Relaxed structures from a DFT study of cyclo[C(CHCH)CHCHCHCHCH] adsorbed on Ru(10-15)

They can include metastable forms and reference structures, such as a clean host or a free molecule. Learned potentials proposed many of the starting structures, and made any amorphous part.

A slab (C8H7Ru80), relaxed in rev-vdW-DF2 with the first 40 atoms held:
95
Lattice="12.5651 0 0 -1.1695 10.7792 0 0 0 22.5" pbc="T T F"
Ru 6.883 0.747 6
Ru 6.591 3.442 6
Ru 6.299 6.136 6
Ru 6.006 8.831 6
Ru 0.308 0.034 6.134
Ru 0.016 2.728 6.134
Ru -0.276 5.423 6.134
Ru -0.569 8.118 6.134
Ru 4.544 1.856 6.804
Ru 4.252 4.551 6.804
Ru 3.96 7.246 6.804
Ru 3.667 9.941 6.804
Ru 10.535 1.143 6.937
Ru 10.242 3.838 6.937
Ru 9.95 6.533 6.937
Ru 9.657 9.227 6.937
Ru 2.498 0.271 7.607
Ru 2.205 2.966 7.607
Ru 1.913 5.661 7.607
Ru 1.621 8.355 7.607
Ru 8.196 2.252 7.741
Ru 7.903 4.947 7.741
Ru 7.611 7.642 7.741
Ru 7.318 10.337 7.741
Ru 0.159 1.381 8.411
Ru -0.134 4.075 8.411
Ru -0.426 6.77 8.411
Ru -0.718 9.465 8.411
Ru 6.149 0.667 8.544
Ru 5.857 3.362 8.544
Ru 5.564 6.057 8.544
Ru 5.272 8.752 8.544
Ru 10.385 2.49 9.214
Ru 10.092 5.185 9.214
Ru 9.8 7.88 9.214
Ru 9.508 10.574 9.214
Ru 3.81 1.777 9.348
Ru 3.518 4.471 9.348
Ru 3.225 7.166 9.348
Ru 2.933 9.861 9.348
Ru 8.342 0.906 10.01
Ru 8.055 3.604 10.009
Ru 7.755 6.291 10.008
Ru 7.471 8.992 10.015
Ru 1.763 0.187 10.128
Ru 1.476 2.883 10.131
Ru 1.178 5.58 10.126
Ru 0.881 8.272 10.127
Ru 6.007 2.013 10.787
Ru 5.711 4.711 10.79
Ru 5.41 7.403 10.792
Ru 5.117 10.099 10.782
Ru 11.948 1.308 10.897
Ru 11.669 3.987 10.933
Ru 11.383 6.668 10.912
Ru 11.094 9.397 10.919
Ru 3.924 0.429 11.631
Ru 3.618 3.116 11.642
Ru 3.332 5.806 11.638
Ru 3.062 8.512 11.599
Ru 9.637 2.405 11.734
Ru 9.029 7.791 11.744
Ru 8.758 10.501 11.734
Ru 9.338 5.103 11.752
Ru 1.536 1.529 12.335
Ru 1.266 4.208 12.331
Ru 1.007 6.915 12.379
Ru 0.752 9.64 12.377
Ru 7.535 0.807 12.475
Ru 7.247 3.514 12.47
Ru 6.944 6.22 12.48
Ru 6.694 8.899 12.476
Ru 11.879 2.636 13.087
Ru 11.545 5.303 13.079
Ru 11.188 8.021 13.083
Ru 5.317 1.958 13.212
Ru 5.021 4.62 13.215
Ru 10.99 10.694 13.165
Ru 4.686 7.321 13.277
Ru 4.439 10.039 13.267
C 1.642 7.249 14.517
C 1.52 9.753 14.476
C 0.855 8.475 14.568
C 3.091 7.32 14.795
C 11.063 9.453 14.762
C 2.953 9.834 14.809
H 0.932 10.597 14.854
H 1.152 6.377 14.973
C -0.544 8.432 15.036
C 3.708 8.612 15.037
H 3.467 6.484 15.399
H 10.165 9.467 15.4
H 3.204 10.677 15.466
H -0.749 7.679 15.811
H 4.53 8.655 15.757

A slab (C8H7Ru80), relaxed in rev-vdW-DF2 with the first 40 atoms held:
95
Lattice="12.5651 0 0 -1.1695 10.7792 0 0 0 22.5" pbc="T T F"
Ru 6.883 0.747 6
Ru 6.591 3.442 6
Ru 6.299 6.136 6
Ru 6.006 8.831 6
Ru 0.308 0.034 6.134
Ru 0.016 2.728 6.134
Ru -0.276 5.423 6.134
Ru -0.569 8.118 6.134
Ru 4.544 1.856 6.804
Ru 4.252 4.551 6.804
Ru 3.96 7.246 6.804
Ru 3.667 9.941 6.804
Ru 10.535 1.143 6.937
Ru 10.242 3.838 6.937
Ru 9.95 6.533 6.937
Ru 9.657 9.227 6.937
Ru 2.498 0.271 7.607
Ru 2.205 2.966 7.607
Ru 1.913 5.661 7.607
Ru 1.621 8.355 7.607
Ru 8.196 2.252 7.741
Ru 7.903 4.947 7.741
Ru 7.611 7.642 7.741
Ru 7.318 10.337 7.741
Ru 0.159 1.381 8.411
Ru -0.134 4.075 8.411
Ru -0.426 6.77 8.411
Ru -0.718 9.465 8.411
Ru 6.149 0.667 8.544
Ru 5.857 3.362 8.544
Ru 5.564 6.057 8.544
Ru 5.272 8.752 8.544
Ru 10.385 2.49 9.214
Ru 10.092 5.185 9.214
Ru 9.8 7.88 9.214
Ru 9.508 10.574 9.214
Ru 3.81 1.777 9.348
Ru 3.518 4.471 9.348
Ru 3.225 7.166 9.348
Ru 2.933 9.861 9.348
Ru 8.345 0.905 9.987
Ru 8.055 3.598 10.005
Ru 7.758 6.291 10.004
Ru 7.466 8.993 10.006
Ru 1.764 0.194 10.11
Ru 1.474 2.887 10.108
Ru 1.182 5.578 10.11
Ru 0.882 8.276 10.109
Ru 6.021 2.018 10.801
Ru 5.71 4.709 10.8
Ru 5.408 7.404 10.777
Ru 5.13 10.11 10.777
Ru 11.971 1.299 10.928
Ru 11.675 3.993 10.931
Ru 11.39 6.69 10.932
Ru 11.09 9.383 10.934
Ru 3.911 0.437 11.632
Ru 3.337 5.808 11.637
Ru 3.027 8.498 11.611
Ru 9.615 2.402 11.75
Ru 3.629 3.126 11.671
Ru 9.341 5.089 11.736
Ru 9.066 7.797 11.699
Ru 8.748 10.496 11.732
Ru 1.579 1.537 12.324
Ru 1.278 4.224 12.328
Ru 1 6.921 12.322
Ru 0.703 9.62 12.32
Ru 7.284 3.534 12.453
Ru 6.991 6.217 12.534
Ru 6.696 8.91 12.467
Ru 7.544 0.826 12.558
Ru 11.877 2.651 13.075
Ru 11.586 5.347 13.077
Ru 11.33 8.046 13.083
Ru 11.005 10.736 13.077
Ru 4.983 4.607 13.234
Ru 4.321 10.039 13.23
Ru 5.29 1.981 13.25
Ru 4.62 7.292 13.277
H 8.959 7.399 14.445
C 6.738 0.617 14.45
C 7.865 7.455 14.459
C 7.271 8.777 14.533
H 7.937 9.626 14.718
C 7.136 6.271 14.753
H 6.399 1.551 15.006
C 5.894 8.896 14.977
H 7.685 5.376 15.052
C 5.729 6.392 15.136
C 5.259 10.188 15.178
C 5.157 7.694 15.328
H 5.267 5.546 15.662
H 4.236 7.807 15.909
H 4.54 10.246 16.007

A slab (C8H7Ru80), relaxed in rev-vdW-DF2 with the first 40 atoms held:
95
Lattice="12.5651 0 0 -1.1695 10.7792 0 0 0 22.5" pbc="T T F"
Ru 6.883 0.747 6
Ru 6.591 3.442 6
Ru 6.299 6.136 6
Ru 6.006 8.831 6
Ru 0.308 0.034 6.134
Ru 0.016 2.728 6.134
Ru -0.276 5.423 6.134
Ru -0.569 8.118 6.134
Ru 4.544 1.856 6.804
Ru 4.252 4.551 6.804
Ru 3.96 7.246 6.804
Ru 3.667 9.941 6.804
Ru 10.535 1.143 6.937
Ru 10.242 3.838 6.937
Ru 9.95 6.533 6.937
Ru 9.657 9.227 6.937
Ru 2.498 0.271 7.607
Ru 2.205 2.966 7.607
Ru 1.913 5.661 7.607
Ru 1.621 8.355 7.607
Ru 8.196 2.252 7.741
Ru 7.903 4.947 7.741
Ru 7.611 7.642 7.741
Ru 7.318 10.337 7.741
Ru 0.159 1.381 8.411
Ru -0.134 4.075 8.411
Ru -0.426 6.77 8.411
Ru -0.718 9.465 8.411
Ru 6.149 0.667 8.544
Ru 5.857 3.362 8.544
Ru 5.564 6.057 8.544
Ru 5.272 8.752 8.544
Ru 10.385 2.49 9.214
Ru 10.092 5.185 9.214
Ru 9.8 7.88 9.214
Ru 9.508 10.574 9.214
Ru 3.81 1.777 9.348
Ru 3.518 4.471 9.348
Ru 3.225 7.166 9.348
Ru 2.933 9.861 9.348
Ru 8.347 0.907 10.01
Ru 8.052 3.6 10.011
Ru 7.759 6.295 10.014
Ru 7.47 8.992 10.012
Ru 1.772 0.19 10.126
Ru 1.473 2.885 10.12
Ru 1.175 5.577 10.125
Ru 0.886 8.274 10.129
Ru 6.007 2.025 10.792
Ru 5.707 4.706 10.801
Ru 5.41 7.404 10.798
Ru 5.13 10.101 10.789
Ru 11.959 1.294 10.929
Ru 11.682 3.983 10.925
Ru 11.379 6.689 10.903
Ru 11.089 9.387 10.928
Ru 3.919 0.432 11.644
Ru 3.348 5.826 11.591
Ru 3.055 8.507 11.622
Ru 9.621 2.408 11.746
Ru 3.625 3.133 11.66
Ru 9.036 7.793 11.745
Ru 8.751 10.497 11.743
Ru 9.321 5.107 11.763
Ru 1.558 1.529 12.325
Ru 1.283 4.203 12.341
Ru 0.707 9.644 12.323
Ru 1.042 6.938 12.408
Ru 7.545 0.825 12.471
Ru 7.263 3.526 12.484
Ru 6.989 6.208 12.464
Ru 6.662 8.896 12.483
Ru 11.871 2.602 13.075
Ru 11.514 5.304 13.092
Ru 11.234 8.047 13.101
Ru 11.007 10.764 13.078
Ru 5.304 1.951 13.224
Ru 4.436 10.041 13.214
Ru 4.943 4.564 13.295
Ru 4.712 7.409 13.291
C 1.787 6.778 14.476
C 1.078 5.509 14.581
C 0.973 7.969 14.577
H 1.708 4.616 14.72
C 4.269 5.875 14.679
H 1.515 8.919 14.69
C 3.235 6.858 14.84
C -0.41 7.939 15.029
C -0.281 5.444 15.076
C 11.514 6.656 15.193
H 5.009 5.809 15.503
H 11.972 4.551 15.625
H -0.779 8.797 15.601
H 10.557 6.611 15.714
H 3.362 7.513 15.717

A slab (C8H7Ru80), relaxed in rev-vdW-DF2 with the first 40 atoms held:
95
Lattice="12.5651 0 0 -1.1695 10.7792 0 0 0 22.5" pbc="T T F"
Ru 6.883 0.747 6
Ru 6.591 3.442 6
Ru 6.299 6.136 6
Ru 6.006 8.831 6
Ru 0.308 0.034 6.134
Ru 0.016 2.728 6.134
Ru -0.276 5.423 6.134
Ru -0.569 8.118 6.134
Ru 4.544 1.856 6.804
Ru 4.252 4.551 6.804
Ru 3.96 7.246 6.804
Ru 3.667 9.941 6.804
Ru 10.535 1.143 6.937
Ru 10.242 3.838 6.937
Ru 9.95 6.533 6.937
Ru 9.657 9.227 6.937
Ru 2.498 0.271 7.607
Ru 2.205 2.966 7.607
Ru 1.913 5.661 7.607
Ru 1.621 8.355 7.607
Ru 8.196 2.252 7.741
Ru 7.903 4.947 7.741
Ru 7.611 7.642 7.741
Ru 7.318 10.337 7.741
Ru 0.159 1.381 8.411
Ru -0.134 4.075 8.411
Ru -0.426 6.77 8.411
Ru -0.718 9.465 8.411
Ru 6.149 0.667 8.544
Ru 5.857 3.362 8.544
Ru 5.564 6.057 8.544
Ru 5.272 8.752 8.544
Ru 10.385 2.49 9.214
Ru 10.092 5.185 9.214
Ru 9.8 7.88 9.214
Ru 9.508 10.574 9.214
Ru 3.81 1.777 9.348
Ru 3.518 4.471 9.348
Ru 3.225 7.166 9.348
Ru 2.933 9.861 9.348
Ru 8.339 0.906 9.989
Ru 8.057 3.599 10.014
Ru 7.76 6.296 10.008
Ru 7.475 8.995 10.016
Ru 1.764 0.189 10.109
Ru 1.472 2.887 10.111
Ru 1.182 5.583 10.115
Ru 0.898 8.273 10.111
Ru 5.996 2.007 10.792
Ru 5.703 4.725 10.773
Ru 5.421 7.402 10.793
Ru 5.115 10.092 10.787
Ru 11.989 1.294 10.947
Ru 11.67 3.982 10.944
Ru 11.387 6.688 10.926
Ru 11.091 9.393 10.937
Ru 3.918 0.429 11.639
Ru 3.607 3.128 11.622
Ru 3.33 5.809 11.642
Ru 9.349 5.108 11.716
Ru 9.035 7.79 11.746
Ru 3.05 8.505 11.657
Ru 8.763 10.466 11.742
Ru 9.639 2.433 11.775
Ru 1.602 1.549 12.329
Ru 1.27 4.215 12.334
Ru 0.986 6.925 12.323
Ru 0.702 9.614 12.326
Ru 7.556 0.787 12.512
Ru 7.268 3.554 12.479
Ru 6.972 6.249 12.47
Ru 6.651 8.872 12.469
Ru 11.911 2.663 13.109
Ru 11.605 5.36 13.082
Ru 11.296 8.028 13.082
Ru 11.109 10.723 13.108
Ru 4.709 7.351 13.217
Ru 4.4 9.979 13.224
Ru 5.218 1.89 13.276
Ru 4.944 4.649 13.259
C 9.528 1.254 13.468
H 10.311 0.416 13.704
C 8.466 1.162 14.448
C 7.887 3.626 14.56
H 8.951 3.878 14.561
C 7.516 2.237 14.697
C 6.933 4.654 14.885
H 7.313 5.673 15.024
H 8.445 0.309 15.137
C 6.193 1.906 15.208
C 5.609 4.344 15.307
C 5.221 2.949 15.369
H 6.057 0.939 15.702
H 4.274 2.709 15.856
H 5.032 5.09 15.86

A slab (C8H7Ru80), relaxed in rev-vdW-DF2 with the first 40 atoms held:
95
Lattice="12.5651 0 0 -1.1695 10.7792 0 0 0 22.5" pbc="T T F"
Ru 6.883 0.747 6
Ru 6.591 3.442 6
Ru 6.299 6.136 6
Ru 6.006 8.831 6
Ru 0.308 0.034 6.134
Ru 0.016 2.728 6.134
Ru -0.276 5.423 6.134
Ru -0.569 8.118 6.134
Ru 4.544 1.856 6.804
Ru 4.252 4.551 6.804
Ru 3.96 7.246 6.804
Ru 3.667 9.941 6.804
Ru 10.535 1.143 6.937
Ru 10.242 3.838 6.937
Ru 9.95 6.533 6.937
Ru 9.657 9.227 6.937
Ru 2.498 0.271 7.607
Ru 2.205 2.966 7.607
Ru 1.913 5.661 7.607
Ru 1.621 8.355 7.607
Ru 8.196 2.252 7.741
Ru 7.903 4.947 7.741
Ru 7.611 7.642 7.741
Ru 7.318 10.337 7.741
Ru 0.159 1.381 8.411
Ru -0.134 4.075 8.411
Ru -0.426 6.77 8.411
Ru -0.718 9.465 8.411
Ru 6.149 0.667 8.544
Ru 5.857 3.362 8.544
Ru 5.564 6.057 8.544
Ru 5.272 8.752 8.544
Ru 10.385 2.49 9.214
Ru 10.092 5.185 9.214
Ru 9.8 7.88 9.214
Ru 9.508 10.574 9.214
Ru 3.81 1.777 9.348
Ru 3.518 4.471 9.348
Ru 3.225 7.166 9.348
Ru 2.933 9.861 9.348
Ru 8.34 0.909 10.015
Ru 8.052 3.596 10.003
Ru 7.755 6.291 9.998
Ru 7.466 8.99 10.011
Ru 1.764 0.197 10.116
Ru 1.478 2.882 10.121
Ru 1.185 5.589 10.117
Ru 0.883 8.268 10.115
Ru 6 2.016 10.799
Ru 5.715 4.71 10.803
Ru 5.419 7.401 10.803
Ru 5.125 10.102 10.778
Ru 11.973 1.306 10.921
Ru 11.682 4.001 10.925
Ru 11.389 6.687 10.93
Ru 11.102 9.39 10.949
Ru 3.917 0.429 11.636
Ru 3.037 8.502 11.633
Ru 9.64 2.424 11.727
Ru 3.633 3.12 11.662
Ru 9.338 5.107 11.737
Ru 3.343 5.813 11.659
Ru 9.068 7.788 11.698
Ru 8.77 10.501 11.705
Ru 1.559 1.525 12.345
Ru 1.283 4.233 12.325
Ru 0.974 6.927 12.343
Ru 0.725 9.61 12.313
Ru 7.266 3.533 12.464
Ru 6.98 6.17 12.457
Ru 6.73 8.856 12.504
Ru 7.598 0.85 12.553
Ru 11.877 2.681 13.074
Ru 11.574 5.337 13.084
Ru 11.299 8.098 13.149
Ru 11.001 10.746 13.138
Ru 5.281 1.979 13.229
Ru 5.029 4.632 13.228
Ru 4.705 7.277 13.235
Ru 4.366 10.014 13.222
C 8.59 0.651 14.531
C 7.518 8.943 14.535
C 8.21 10.208 14.461
H 9.138 1.577 14.725
C 10.634 9.239 14.686
H 8.12 8.06 14.764
C 6.103 8.907 14.836
C 9.645 10.278 14.784
C 7.193 0.599 14.871
C 5.35 10.114 15.109
H 6.753 1.505 15.31
H 5.731 7.962 15.273
H 11.34 9.167 15.532
H 10.994 0.27 15.554
H 4.541 10.077 15.846
